Relaxed crystal structures

Fe3AlO6 (Pna21), relaxed in r2SCAN+U:
{"group": "Pna2_1", "cell": {"a": 5.065, "b": 8.709, "c": 9.387}, "sites": [["Fe", "4a", 0.1868, 0.1521, 0.5807], ["Fe", "4a", 0.6758, 0.0359, 0.7993], ["Al", "4a", 0.1696, 0.1564, -0.0006], ["Fe", "4a", 0.8089, 0.1591, 0.3034], ["O", "4a", 0.9748, 0.3265, 0.4245], ["O", "4a", 0.5093, 0.4953, 0.4335], ["O", "4a", 0.6529, 0.9959, 0.1979], ["O", "4a", 0.1536, 0.1587, 0.1894], ["O", "4a", 0.8419, 0.1697, 0.6719], ["O", "4a", 0.4988, 0.1767, 0.9422]]}

Zn3Fe14O24 (Imm2), relaxed in r2SCAN+U:
{"group": "Imm2", "cell": {"a": 5.967, "b": 17.918, "c": 8.434}, "sites": [["Zn", "4d", 0, 0.3338, 0], ["Zn", "2b", 0, 0.5, 0.2522], ["Fe", "4d", 0, 0.1655, 0.2475], ["Fe", "4d", 0, 0.082, 0.6312], ["Fe", "4d", 0, 0.2491, 0.6243], ["Fe", "4d", 0, 0.4208, 0.6236], ["Fe", "4c", 0.2517, 0, 0.3704], ["Fe", "8e", 0.2544, 0.3346, 0.3734], ["O", "4d", 0, 0.0953, 0.8576], ["O", "4c", 0.2771, 0, 0.1403], ["O", "4d", 0, 0.2449, 0.8633], ["O", "4d", 0, 0.4222, 0.8665], ["O", "8e", 0.2695, 0.3321, 0.1322], ["O", "4d", 0, 0.0796, 0.3795], ["O", "4d", 0, 0.2527, 0.3804], ["O", "8e", 0.2627, 0.1682, 0.118], ["O", "4d", 0, 0.4079, 0.3838], ["O", "4c", 0.2296, 0, 0.6117]]}

Cd5Fe18O32 (R3m), relaxed in r2SCAN+U:
{"group": "R3m", "cell": {"a": 12.221, "c": 14.859}, "sites": [["Cd", "3a", 0, 0, 0], ["Cd", "3a", 0, 0, 0.2516], ["Cd", "9b", 0.1684, 0.8316, 0.582], ["Fe", "9b", 0.1653, 0.8347, 0.3374], ["Fe", "9b", 0.8351, 0.1649, 0.2922], ["Fe", "9b", 0.0824, 0.9176, 0.7842], ["Fe", "9b", 0.9203, 0.0797, 0.4678], ["Fe", "18c", 0.4137, 0.3338, 0.4603], ["O", "3a", 0, 0, 0.8537], ["O", "9b", 0.097, 0.903, 0.0502], ["O", "9b", 0.1669, 0.8331, 0.2058], ["O", "9b", 0.2451, 0.7549, 0.3902], ["O", "18c", 0.2547, 0.2456, 0.377], ["O", "3a", 0, 0, 0.3926], ["O", "9b", 0.9063, 0.0937, 0.202], ["O", "9b", 0.1678, 0.8322, 0.7248], ["O", "9b", 0.0783, 0.9217, 0.5274], ["O", "18c", 0.3587, 0.4296, 0.5376]]}

Zn4Fe19O32 (Cm), relaxed in r2SCAN+U:
{"group": "Cm", "cell": {"a": 16.874, "b": 11.957, "c": 5.961, "beta": 90.03}, "sites": [["Zn", "2a", 0.5, 0, 0], ["Zn", "4b", 0.2495, 0.2504, 0.4982], ["Zn", "2a", 0.3759, 0, 0.4972], ["Fe", "4b", 0.1248, 0.2488, -0.0047], ["Fe", "2a", 0.8766, 0, 0.4949], ["Fe", "4b", 0.3131, 0.1242, -0.0029], ["Fe", "4b", 0.3143, 0.3733, -0.0031], ["Fe", "4b", 0.0631, 0.1193, 0.4966], ["Fe", "4b", 0.063, 0.3758, 0.4966], ["Fe", "2a", 0.1854, 0, 0.249], ["Fe", "2a", 0.1855, 0, 0.7443], ["Fe", "2a", 0.6878, 0, 0.2484], ["Fe", "2a", 0.6869, 0, 0.7444], ["Fe", "4b", 0.4372, 0.2511, 0.2428], ["Fe", "4b", 0.4372, 0.2511, 0.7514], ["O", "4b", 0.9289, 0.1424, -0.0029], ["O", "2a", 0.0706, 0, 0.2738], ["O", "2a", 0.0707, 0, 0.7193], ["O", "4b", 0.4324, 0.1329, -0.0024], ["O", "2a", 0.5654, 0, 0.2706], ["O", "2a", 0.567, 0, 0.7302], ["O", "4b", 0.1839, 0.1161, 0.4967], ["O", "4b", 0.1806, 0.3812, 0.5075], ["O", "4b", 0.3163, 0.2489, 0.2291], ["O", "4b", 0.317, 0.2482, 0.7652], ["O", "4b", 0.1907, 0.1192, -0.0034], ["O", "4b", 0.1922, 0.3769, 0.9885], ["O", "4b", 0.06, 0.2503, 0.2589], ["O", "4b", 0.0591, 0.2493, 0.7347], ["O", "4b", 0.9405, 0.1312, 0.4965], ["O", "2a", 0.8113, 0, 0.2323], ["O", "2a", 0.8092, 0, 0.7566], ["O", "4b", 0.4432, 0.1371, 0.4974], ["O", "2a", 0.3067, 0, 0.2267], ["O", "2a", 0.3068, 0, 0.7675]]}

Zn6Fe23O40 (Cm), relaxed in r2SCAN+U:
{"group": "Cm", "cell": {"a": 19.806, "b": 5.968, "c": 14.652, "beta": 119.33}, "sites": [["Zn", "2a", 0.2, 0, 0.8], ["Zn", "2a", 0.4008, 0, 0.6014], ["Zn", "2a", 0.8027, 0, 0.2035], ["Zn", "2a", 0.6008, 0, 0.6549], ["Zn", "2a", 0.8021, 0, 0.4521], ["Zn", "2a", 0.0007, 0, 0.2474], ["Fe", "2a", 0.6017, 0, 0.4039], ["Fe", "2a", 0.1996, 0, 0.0518], ["Fe", "2a", 0.403, 0, 0.8552], ["Fe", "2a", 0.3024, 0, 0.3283], ["Fe", "2a", 0.5013, 0, 0.1251], ["Fe", "2a", 0.7011, 0, 0.9268], ["Fe", "2a", 0.9023, 0, 0.7294], ["Fe", "2a", 0.1004, 0, 0.5273], ["Fe", "2a", 0.4002, 0, 0.2247], ["Fe", "2a", 0.5999, 0, 0.0315], ["Fe", "2a", 0.8017, 0, 0.8286], ["Fe", "2a", 0.0013, 0, 0.6288], ["Fe", "2a", 0.2025, 0, 0.4261], ["Fe", "4b", 0.15, 0.2503, 0.2256], ["Fe", "4b", 0.3517, 0.2553, 0.0259], ["Fe", "4b", 0.5499, 0.2528, 0.8284], ["Fe", "4b", 0.7519, 0.248, 0.6281], ["Fe", "4b", 0.9516, 0.2481, 0.4271], ["O", "2a", 0.0005, 0, 0.8594], ["O", "2a", 0.8867, 0, 0.9725], ["O", "4b", 0.0592, 0.2789, 0.0912], ["O", "2a", 0.1996, 0, 0.6638], ["O", "2a", 0.0928, 0, 0.773], ["O", "4b", 0.253, 0.2673, 0.882], ["O", "2a", 0.4024, 0, 0.4669], ["O", "2a", 0.2916, 0, 0.5729], ["O", "4b", 0.4547, 0.2681, 0.681], ["O", "2a", 0.6032, 0, 0.2771], ["O", "2a", 0.4974, 0, 0.3762], ["O", "4b", 0.6531, 0.2631, 0.4798], ["O", "2a", 0.7994, 0, 0.0677], ["O", "2a", 0.6964, 0, 0.1796], ["O", "4b", 0.8567, 0.2706, 0.2845], ["O", "2a", 0.3043, 0, 0.0796], ["O", "2a", 0.2031, 0, 0.1844], ["O", "4b", 0.1498, 0.2621, 0.9751], ["O", "2a", 0.5122, 0, 0.8831], ["O", "2a", 0.4005, 0, 0.9894], ["O", "4b", 0.3452, 0.2671, 0.7685], ["O", "2a", 0.7075, 0, 0.677], ["O", "2a", 0.6014, 0, 0.7894], ["O", "4b", 0.5472, 0.2698, 0.5702], ["O", "2a", 0.9101, 0, 0.4789], ["O", "2a", 0.8001, 0, 0.5851], ["O", "4b", 0.7482, 0.2709, 0.3715], ["O", "2a", 0.1106, 0, 0.2817], ["O", "2a", 1.0022, 0, 0.3863], ["O", "4b", 0.9459, 0.2709, 0.1721]]}

Zn7Fe22O40 (Cm), relaxed in r2SCAN+U:
{"group": "Cm", "cell": {"a": 19.803, "b": 5.973, "c": 14.617, "beta": 119.48}, "sites": [["Zn", "2a", 0.2, 0, 0.8], ["Zn", "2a", 0.4018, 0, 0.6009], ["Zn", "2a", 0.8032, 0, 0.2047], ["Zn", "2a", 0.6018, 0, 0.6542], ["Zn", "2a", 0.8031, 0, 0.4524], ["Zn", "2a", 0.0005, 0, 0.2463], ["Zn", "2a", 0.0018, 0, 0.6272], ["Fe", "2a", 0.6021, 0, 0.4044], ["Fe", "2a", 0.1991, 0, 0.0503], ["Fe", "2a", 0.4036, 0, 0.8543], ["Fe", "2a", 0.3032, 0, 0.3282], ["Fe", "2a", 0.5024, 0, 0.1251], ["Fe", "2a", 0.7005, 0, 0.9264], ["Fe", "2a", 0.9053, 0, 0.7278], ["Fe", "2a", 0.1002, 0, 0.5282], ["Fe", "2a", 0.4012, 0, 0.2257], ["Fe", "2a", 0.5998, 0, 0.0307], ["Fe", "2a", 0.8028, 0, 0.8302], ["Fe", "2a", 0.2027, 0, 0.426], ["Fe", "4b", 0.1505, 0.2499, 0.2254], ["Fe", "4b", 0.3513, 0.2559, 0.026], ["Fe", "4b", 0.5497, 0.2563, 0.8249], ["Fe", "4b", 0.7527, 0.2493, 0.6281], ["Fe", "4b", 0.9527, 0.2465, 0.4286], ["O", "2a", 0.0014, 0, 0.861], ["O", "2a", 0.8876, 0, 0.9736], ["O", "4b", 0.0589, 0.2791, 0.09], ["O", "2a", 0.2017, 0, 0.6654], ["O", "2a", 0.096, 0, 0.7791], ["O", "4b", 0.2536, 0.2685, 0.882], ["O", "2a", 0.4027, 0, 0.4664], ["O", "2a", 0.2924, 0, 0.5739], ["O", "4b", 0.4536, 0.2625, 0.6838], ["O", "2a", 0.6029, 0, 0.2762], ["O", "2a", 0.4973, 0, 0.3735], ["O", "4b", 0.6551, 0.2619, 0.4806], ["O", "2a", 0.7998, 0, 0.0678], ["O", "2a", 0.6964, 0, 0.1793], ["O", "4b", 0.8567, 0.2722, 0.2828], ["O", "2a", 0.3041, 0, 0.0767], ["O", "2a", 0.2029, 0, 0.1832], ["O", "4b", 0.1494, 0.2649, 0.9752], ["O", "2a", 0.5074, 0, 0.8812], ["O", "2a", 0.3998, 0, 0.9818], ["O", "4b", 0.3487, 0.2586, 0.7741], ["O", "2a", 0.7111, 0, 0.68], ["O", "2a", 0.6015, 0, 0.7892], ["O", "4b", 0.5498, 0.2632, 0.5675], ["O", "2a", 0.908, 0, 0.4731], ["O", "2a", 0.8016, 0, 0.5877], ["O", "4b", 0.7484, 0.2711, 0.3712], ["O", "2a", 0.1105, 0, 0.2808], ["O", "2a", 0.0028, 0, 0.3849], ["O", "4b", 0.9457, 0.2721, 0.1693]]}

Mg7Fe22O40 (Cm), relaxed in r2SCAN+U:
{"group": "Cm", "cell": {"a": 19.821, "b": 5.979, "c": 14.634, "beta": 119.5}, "sites": [["Mg", "2a", 0.2, 0, 0.8], ["Mg", "2a", 0.4018, 0, 0.6019], ["Mg", "2a", 0.8027, 0, 0.2041], ["Mg", "2a", 0.6015, 0, 0.6531], ["Mg", "2a", 0.803, 0, 0.4526], ["Mg", "2a", 0.0007, 0, 0.2447], ["Mg", "2a", 0.0018, 0, 0.6267], ["Fe", "2a", 0.602, 0, 0.4043], ["Fe", "2a", 0.198, 0, 0.0498], ["Fe", "2a", 0.4038, 0, 0.8549], ["Fe", "2a", 0.3038, 0, 0.3285], ["Fe", "2a", 0.5014, 0, 0.1248], ["Fe", "2a", 0.7001, 0, 0.9261], ["Fe", "2a", 0.9058, 0, 0.7282], ["Fe", "2a", 0.0994, 0, 0.5272], ["Fe", "2a", 0.4007, 0, 0.2254], ["Fe", "2a", 0.5991, 0, 0.0307], ["Fe", "2a", 0.8028, 0, 0.8304], ["Fe", "2a", 0.2028, 0, 0.4253], ["Fe", "4b", 0.1506, 0.2499, 0.2254], ["Fe", "4b", 0.3504, 0.2561, 0.0254], ["Fe", "4b", 0.5494, 0.2574, 0.8245], ["Fe", "4b", 0.7526, 0.2494, 0.6281], ["Fe", "4b", 0.9528, 0.2456, 0.4285], ["O", "2a", 0.0013, 0, 0.8617], ["O", "2a", 0.8876, 0, 0.9738], ["O", "4b", 0.0583, 0.2791, 0.0904], ["O", "2a", 0.2013, 0, 0.6647], ["O", "2a", 0.095, 0, 0.7775], ["O", "4b", 0.2532, 0.2689, 0.8815], ["O", "2a", 0.4031, 0, 0.467], ["O", "2a", 0.2925, 0, 0.5738], ["O", "4b", 0.4541, 0.2653, 0.683], ["O", "2a", 0.6027, 0, 0.2763], ["O", "2a", 0.4975, 0, 0.3735], ["O", "4b", 0.655, 0.2615, 0.4802], ["O", "2a", 0.7993, 0, 0.0673], ["O", "2a", 0.6959, 0, 0.1792], ["O", "4b", 0.8567, 0.2719, 0.2828], ["O", "2a", 0.303, 0, 0.0761], ["O", "2a", 0.2028, 0, 0.183], ["O", "4b", 0.149, 0.2651, 0.9753], ["O", "2a", 0.5071, 0, 0.8812], ["O", "2a", 0.399, 0, 0.9813], ["O", "4b", 0.3487, 0.2579, 0.7742], ["O", "2a", 0.7109, 0, 0.6799], ["O", "2a", 0.6012, 0, 0.7893], ["O", "4b", 0.5492, 0.266, 0.568], ["O", "2a", 0.9088, 0, 0.4743], ["O", "2a", 0.8016, 0, 0.5882], ["O", "4b", 0.7488, 0.2711, 0.3712], ["O", "2a", 0.111, 0, 0.2808], ["O", "2a", 0.0026, 0, 0.3837], ["O", "4b", 0.9447, 0.2726, 0.1686]]}

BiZnFe11O19 (P63mc), relaxed in r2SCAN+U:
{"group": "P6_3mc", "cell": {"a": 5.898, "c": 23.406}, "sites": [["Bi", "2b", "1/3", "2/3", 0.7229], ["Zn", "2b", "1/3", "2/3", 0.0236], ["Fe", "2b", "1/3", "2/3", 0.4723], ["Fe", "2a", 0, 0, -0.0017], ["Fe", "2a", 0, 0, 0.262], ["Fe", "2b", "1/3", "2/3", 0.1947], ["Fe", "2b", "1/3", "2/3", 0.3117], ["Fe", "6c", 0.1712, 0.8288, 0.8908], ["Fe", "6c", 0.1642, 0.8358, 0.6041], ["O", "2a", 0, 0, 0.1485], ["O", "2a", 0, 0, 0.3483], ["O", "2b", "1/3", "2/3", 0.9404], ["O", "2b", "1/3", "2/3", 0.5547], ["O", "6c", 0.1809, 0.8191, 0.2494], ["O", "6c", 0.1549, 0.8451, 0.0536], ["O", "6c", 0.1567, 0.8433, 0.4476], ["O", "6c", 0.5123, 0.4877, 0.1546], ["O", "6c", 0.4999, 0.5001, 0.3502]]}
